Relaxed crystal structures

RhSbO4 (P2/c), relaxed in r2SCAN:
{"group": "P2/c", "cell": {"a": 4.559, "b": 5.616, "c": 5.164, "beta": 90.67}, "sites": [["Rh", "2f", 0.5, 0.647, 0.25], ["Sb", "2e", 0, 0.1615, 0.25], ["O", "4g", 0.2295, 0.1066, 0.9266], ["O", "4g", 0.2616, 0.3941, 0.4191]]}

RhSbO4 (Pnc2), relaxed in r2SCAN:
{"group": "Pnc2", "cell": {"a": 5.131, "b": 4.571, "c": 5.628}, "sites": [["Rh", "2a", 0, 0, 0.155], ["Sb", "2b", 0.5, 0, 0.8483], ["O", "4c", 0.6667, 0.2335, 0.1169], ["O", "4c", 0.1824, 0.2358, 0.9031]]}

BiRhO4 (I41md), relaxed in r2SCAN:
{"group": "I4_1md", "cell": {"a": 6.742, "c": 6.497}, "sites": [["Rh", "4a", 0, 0, 0], ["Bi", "4a", 0, 0, 0.4968], ["O", "8b", 0, 0.1978, 0.2364], ["O", "8b", 0, 0.1868, 0.7625]]}

RhSbO4 (P-421m), relaxed in r2SCAN:
{"group": "P-42_1m", "cell": {"a": 4.638, "c": 6.235}, "sites": [["Rh", "2c", 0, 0.5, 0.1247], ["Sb", "2c", 0, 0.5, 0.6327], ["O", "4e", 0.1931, 0.6931, 0.384], ["O", "4e", 0.1922, 0.6922, 0.8726]]}

RhSbS4 (I41md), relaxed in r2SCAN:
{"group": "I4_1md", "cell": {"a": 8.102, "c": 7.431}, "sites": [["Rh", "4a", 0, 0, 0], ["Sb", "4a", 0, 0, 0.4921], ["S", "8b", 0, 0.1986, 0.238], ["S", "8b", 0, 0.1856, 0.7604]]}

SnS2 (P42/mnm), relaxed in r2SCAN:
{"group": "P4_2/mnm", "cell": {"a": 6.118, "c": 3.768}, "sites": [["Sn", "2a", 0, 0, 0], ["S", "4f", 0.3079, 0.3079, 0]]}

SnS2 (P-3m1), relaxed in r2SCAN:
{"group": "P-3m1", "cell": {"a": 3.673, "c": 6.275}, "sites": [["Sn", "1a", 0, 0, 0], ["S", "2d", "1/3", "2/3", 0.233]]}
